Relaxed structures from a DFT study of the aqueous cleavage of the B-O bond of [B(OH)F2-OSiH3]⁻ (a cluster model of borosilicate glass) by OH⁻; 3 further explicit waters

They can include metastable forms and fragments. Learned potentials proposed many of the starting structures.

The reactants' complex (1 B, 2 F, 11 H, 6 O and 1 Si atoms, charge -2, singlet), relaxed in B3LYP-D4 in a continuum of water:
21
pbc="F F F"
O 0.099 -0.264 2.061
B 0.121 -1.44 1.248
F -1.198 -1.76 0.722
F 0.492 -2.553 2.072
O 1.017 -1.363 0.087
Si 2.577 -0.854 0.075
O -1.569 1.607 -1.33
O -0.277 -0.485 -2.301
O -3.16 0.217 0.243
O 0.01 2.113 0.625
H 0.038 0.564 1.53
H 3.347 -1.421 1.213
H 3.189 -1.307 -1.198
H 2.676 0.628 0.141
H -1.855 2.347 -1.884
H -0.774 0.334 -1.993
H 0.124 -0.84 -1.482
H -2.625 0.797 -0.383
H -2.531 -0.486 0.486
H 0.902 2.2 0.256
H -0.604 1.966 -0.188

The products' complex (1 B, 2 F, 11 H, 6 O and 1 Si atoms, charge -2, singlet), relaxed in B3LYP-D4 in a continuum of water:
21
pbc="F F F"
O -2.412 -0.622 -0.5
B -1.887 -1.321 0.668
F -2.947 -2.013 1.354
F -0.981 -2.387 0.204
O 0.909 0.902 0.596
Si 1.676 1.937 1.556
O 1.617 -1.458 -0.328
O -0.698 1.327 -1.462
O 0.947 -0.454 -2.877
O -1.239 -0.448 1.588
H -2.755 -1.241 -1.16
H 1.227 1.856 2.984
H 1.479 3.366 1.151
H 3.159 1.723 1.586
H 1.433 -0.547 0.058
H -1.385 0.67 -1.203
H -0.06 1.273 -0.692
H 0.334 0.225 -2.512
H 1.27 -0.899 -2.061
H 0.784 -1.934 -0.152
H -0.47 0.044 1.201

An intermediate (1 B, 2 F, 11 H, 6 O and 1 Si atoms, charge -2, singlet), relaxed in B3LYP-D4 in a continuum of water:
21
pbc="F F F"
O -1.066 -2.055 -0.225
B -1.413 -3.302 -0.223
F -0.913 -4.258 -1.075
F -2.336 -3.856 0.633
O 1.181 1.232 0.219
Si 2.552 2.029 0.479
O -1.139 2.298 -0.284
O 0.198 -0.67 1.85
O -2.821 0.059 -0.124
O 0.857 -0.701 -1.641
H 0.172 -1.255 -1.195
H 3.135 1.766 1.834
H 2.39 3.515 0.385
H 3.63 1.674 -0.501
H -0.216 1.922 -0.104
H 0.597 0.053 1.293
H -0.285 -1.218 1.193
H -2.231 0.844 -0.189
H -2.209 -0.715 -0.138
H 1.026 0.027 -0.985
H -1.108 2.611 -1.2
